Relaxed surfaces of IrRh5Se8 (P2/m)

Miller indices refer to the conventional cell with roughly a = 10.9 Å, b = 11.4 Å, c = 6.6 Å, beta = 107.7°. A slab's termination, or an adsorbate's site, needn't be the most stable one. Unless it was free, the lattice is the bulk crystal's, which may come from another functional.

A (100) slab (3 Ir, 15 Rh and 24 Se atoms), relaxed in r2SCAN with the first 21 atoms held:
42
Lattice="6.5629 0 0 0 11.444 0 0 0 22.6228" pbc="T T F"
Se 1.024 3.324 5.737
Se 1.024 8.12 5.737
Rh 1.044 5.722 6.047
Se 4.281 1.903 6.126
Se 4.281 9.541 6.126
Se 1.052 0 6.161
Rh 3.184 4.285 6.235
Rh 3.184 7.159 6.235
Se 5.118 5.722 6.518
Rh 6.483 1.878 7.42
Rh 6.483 9.566 7.42
Ir 3.18 0 7.503
Se 1.421 5.722 8.333
Se 5.389 0 8.677
Se 2.052 1.798 8.783
Rh 3.073 4.049 8.836
Rh 3.073 7.395 8.836
Se 2.052 9.646 8.783
Se 5.322 3.347 8.937
Se 5.322 8.097 8.937
Rh 5.597 5.722 8.981
Ir 5.702 0 11.096
Rh 1.678 1.645 11.186
Se 5.979 2.387 11.164
Se 5.979 9.057 11.164
Rh 1.678 9.799 11.186
Se 2.735 3.897 11.312
Se 2.735 7.547 11.312
Se 5.906 5.722 11.459
Se 3.347 0 11.599
Rh 1.584 5.722 12.604
Rh 4.83 3.853 12.697
Rh 4.83 7.591 12.697
Se 6.156 0 13.543
Rh 1.523 1.43 13.816
Rh 1.523 10.014 13.816
Ir 3.659 0 13.936
Se 3.705 5.722 13.95
Se 0.479 3.788 13.962
Se 0.479 7.656 13.962
Se 3.709 2.367 14.348
Se 3.709 9.077 14.348

A (100) slab (3 Ir, 15 Rh and 24 Se atoms), relaxed in r2SCAN with the first 21 atoms held:
42
Lattice="6.5629 0 0 0 11.444 0 0 0 22.6228" pbc="T T F"
Se 3.728 2.393 5.722
Se 3.728 9.052 5.722
Ir 3.687 0 6.049
Se 0.471 3.788 6.138
Se 0.471 7.657 6.138
Rh 1.543 1.431 6.234
Se 3.711 5.722 6.175
Rh 1.543 10.013 6.234
Se 6.178 0 6.551
Rh 4.832 3.855 7.43
Rh 4.832 7.589 7.43
Rh 1.579 5.722 7.508
Se 3.35 0 8.345
Se 5.931 5.722 8.695
Rh 1.679 1.67 8.848
Se 2.702 3.916 8.802
Se 2.702 7.528 8.802
Rh 1.679 9.774 8.848
Ir 5.734 0 9.009
Se 5.995 2.384 8.957
Se 5.995 9.06 8.957
Rh 5.623 5.722 11.123
Se 5.337 3.344 11.188
Rh 3.074 4.067 11.196
Rh 3.074 7.377 11.196
Se 5.337 8.1 11.188
Se 2.024 1.811 11.324
Se 2.024 9.633 11.324
Se 5.421 0 11.477
Se 1.426 5.722 11.621
Ir 3.18 0 12.607
Rh 6.488 1.879 12.707
Rh 6.488 9.565 12.707
Se 5.137 5.722 13.576
Rh 3.201 4.289 13.814
Rh 3.201 7.155 13.814
Rh 1.065 5.722 13.941
Se 1.062 0 13.961
Se 4.273 1.905 13.975
Se 4.273 9.539 13.975
Se 1.044 3.35 14.339
Se 1.044 8.094 14.339

A (100) slab with H added as an adsorbate (1 H, 3 Ir, 15 Rh and 24 Se atoms), relaxed in r2SCAN with the first 21 atoms held:
43
Lattice="6.5629 0 0 0 11.444 0 0 0 22.6228" pbc="T T F"
Se 3.728 2.393 5.722
Se 3.728 9.052 5.722
Ir 3.687 0 6.049
Se 0.471 3.788 6.138
Se 0.471 7.657 6.138
Rh 1.543 1.431 6.234
Se 3.711 5.722 6.175
Rh 1.543 10.013 6.234
Se 6.178 0 6.551
Rh 4.832 3.855 7.43
Rh 4.832 7.589 7.43
Rh 1.579 5.722 7.508
Se 3.35 0 8.345
Se 5.931 5.722 8.695
Rh 1.679 1.67 8.848
Se 2.702 3.916 8.802
Se 2.702 7.528 8.802
Rh 1.679 9.774 8.848
Ir 5.734 0 9.009
Se 5.995 2.384 8.957
Se 5.995 9.06 8.957
Rh 5.625 5.722 11.112
Se 5.339 3.342 11.189
Rh 3.078 4.056 11.221
Rh 3.078 7.387 11.221
Se 5.339 8.101 11.189
Se 2.025 1.813 11.316
Se 2.025 9.631 11.316
Se 5.421 0 11.459
Se 1.427 5.722 11.63
Ir 3.183 0 12.588
Rh 6.487 1.872 12.696
Rh 6.487 9.571 12.696
Se 5.104 5.722 13.561
Rh 3.253 4.062 13.874
Rh 1.006 5.722 13.932
Rh 3.254 7.382 13.874
Se 1.074 0 13.958
Se 4.294 1.853 13.979
Se 4.294 9.59 13.978
Se 1.029 3.314 14.36
Se 1.029 8.129 14.36
H 2.672 5.721 14.457

A (100) slab with H added as an adsorbate (1 H, 3 Ir, 15 Rh and 24 Se atoms), relaxed in r2SCAN with the first 21 atoms held:
43
Lattice="6.5629 0 0 0 11.444 0 0 0 22.6228" pbc="T T F"
Se 1.024 3.324 5.737
Se 1.024 8.12 5.737
Rh 1.044 5.722 6.047
Se 4.281 1.903 6.126
Se 4.281 9.541 6.126
Se 1.052 0 6.161
Rh 3.184 4.285 6.235
Rh 3.184 7.159 6.235
Se 5.118 5.722 6.518
Rh 6.483 1.878 7.42
Rh 6.483 9.566 7.42
Ir 3.18 0 7.503
Se 1.421 5.722 8.333
Se 5.389 0 8.677
Se 2.052 1.798 8.783
Rh 3.073 4.049 8.836
Rh 3.073 7.395 8.836
Se 2.052 9.646 8.783
Se 5.322 3.347 8.937
Se 5.322 8.097 8.937
Rh 5.597 5.722 8.981
Ir 5.699 0.002 11.102
Rh 1.671 1.64 11.192
Se 5.979 2.386 11.16
Se 5.956 9.062 11.155
Rh 1.668 9.802 11.209
Se 2.735 3.887 11.314
Se 2.729 7.536 11.308
Se 5.897 5.706 11.446
Se 3.344 0 11.597
Rh 1.583 5.663 12.591
Rh 4.831 3.842 12.689
Rh 4.785 7.577 12.688
Se 6.157 0.036 13.549
Rh 1.522 1.44 13.822
Ir 3.676 0.017 13.94
Se 3.69 5.702 13.943
Se 0.472 7.654 13.884
Rh 1.539 10.08 13.87
Se 0.478 3.793 13.99
Se 3.711 2.38 14.346
Se 3.707 9.09 14.357
H 0.253 7.225 15.282

A (100) slab with H added as an adsorbate (1 H, 3 Ir, 15 Rh and 24 Se atoms), relaxed in r2SCAN with the first 21 atoms held:
43
Lattice="6.5629 0 0 0 11.444 0 0 0 22.6228" pbc="T T F"
Se 1.024 3.324 5.737
Se 1.024 8.12 5.737
Rh 1.044 5.722 6.047
Se 4.281 1.903 6.126
Se 4.281 9.541 6.126
Se 1.052 0 6.161
Rh 3.184 4.285 6.235
Rh 3.184 7.159 6.235
Se 5.118 5.722 6.518
Rh 6.483 1.878 7.42
Rh 6.483 9.566 7.42
Ir 3.18 0 7.503
Se 1.421 5.722 8.333
Se 5.389 0 8.677
Se 2.052 1.798 8.783
Rh 3.073 4.049 8.836
Rh 3.073 7.395 8.836
Se 2.052 9.646 8.783
Se 5.322 3.347 8.937
Se 5.322 8.097 8.937
Rh 5.597 5.722 8.981
Ir 5.692 0 11.093
Rh 1.671 1.65 11.201
Se 5.975 2.387 11.163
Se 5.975 9.057 11.162
Rh 1.671 9.794 11.201
Se 2.735 3.896 11.307
Se 2.734 7.547 11.307
Se 5.901 5.722 11.446
Se 3.335 0 11.596
Rh 1.581 5.722 12.589
Rh 4.831 3.851 12.69
Rh 4.831 7.592 12.69
Se 6.166 0 13.536
Ir 3.701 0 13.934
Rh 1.488 1.601 13.87
Se 3.694 5.722 13.948
Rh 1.488 9.843 13.87
Se 0.468 3.84 13.97
Se 0.468 7.603 13.97
Se 3.729 2.4 14.365
Se 3.729 9.044 14.365
H 2.078 -0.001 14.583

A (100) slab with S added as an adsorbate (3 Ir, 15 Rh, 1 S and 24 Se atoms), relaxed in r2SCAN with the first 21 atoms held:
43
Lattice="6.5629 0 0 0 11.444 0 0 0 22.6228" pbc="T T F"
Se 1.024 3.324 5.737
Se 1.024 8.12 5.737
Rh 1.044 5.722 6.047
Se 4.281 1.903 6.126
Se 4.281 9.541 6.126
Se 1.052 0 6.161
Rh 3.184 4.285 6.235
Rh 3.184 7.159 6.235
Se 5.118 5.722 6.518
Rh 6.483 1.878 7.42
Rh 6.483 9.566 7.42
Ir 3.18 0 7.503
Se 1.421 5.722 8.333
Se 5.389 0 8.677
Se 2.052 1.798 8.783
Rh 3.073 4.049 8.836
Rh 3.073 7.395 8.836
Se 2.052 9.646 8.783
Se 5.322 3.347 8.937
Se 5.322 8.097 8.937
Rh 5.597 5.722 8.981
Ir 5.597 0 11.191
Rh 1.639 1.683 11.21
Se 5.944 2.391 11.162
Se 5.945 9.054 11.162
Rh 1.64 9.762 11.21
Se 2.758 3.898 11.286
Se 2.758 7.546 11.286
Se 5.966 5.722 11.413
Se 3.239 0 11.531
Rh 1.64 5.722 12.58
Rh 4.867 3.889 12.654
Rh 4.867 7.555 12.654
Se 6.375 0 13.562
Ir 3.915 0 13.803
Rh 1.576 1.742 13.942
Se 0.503 3.886 13.938
Se 3.732 5.722 13.944
Se 0.503 7.558 13.938
Rh 1.576 9.702 13.942
Se 3.861 2.449 14.319
Se 3.861 8.995 14.319
S 2.256 0 15.317

A (100) slab with S added as an adsorbate (3 Ir, 15 Rh, 1 S and 24 Se atoms), relaxed in r2SCAN with the first 21 atoms held:
43
Lattice="6.5629 0 0 0 11.444 0 0 0 22.6228" pbc="T T F"
Se 3.728 2.393 5.722
Se 3.728 9.052 5.722
Ir 3.687 0 6.049
Se 0.471 3.788 6.138
Se 0.471 7.657 6.138
Rh 1.543 1.431 6.234
Se 3.711 5.722 6.175
Rh 1.543 10.013 6.234
Se 6.178 0 6.551
Rh 4.832 3.855 7.43
Rh 4.832 7.589 7.43
Rh 1.579 5.722 7.508
Se 3.35 0 8.345
Se 5.931 5.722 8.695
Rh 1.679 1.67 8.848
Se 2.702 3.916 8.802
Se 2.702 7.528 8.802
Rh 1.679 9.774 8.848
Ir 5.734 0 9.009
Se 5.995 2.384 8.957
Se 5.995 9.06 8.957
Se 5.366 3.339 11.181
Rh 3.107 4.044 11.23
Rh 5.712 5.722 11.196
Rh 3.107 7.401 11.231
Se 5.366 8.105 11.181
Se 2.006 1.82 11.303
Se 2.006 9.624 11.303
Se 5.372 0 11.442
Se 1.502 5.722 11.57
Ir 3.126 0 12.59
Rh 6.461 1.846 12.668
Rh 6.461 9.599 12.668
Se 4.952 5.722 13.571
Rh 0.843 5.722 13.837
Se 1.033 0 13.958
Se 4.264 1.826 13.954
Rh 3.193 3.983 13.951
Rh 3.193 7.461 13.951
Se 4.264 9.618 13.954
Se 0.916 3.274 14.345
Se 0.916 8.17 14.345
S 2.533 5.722 15.326
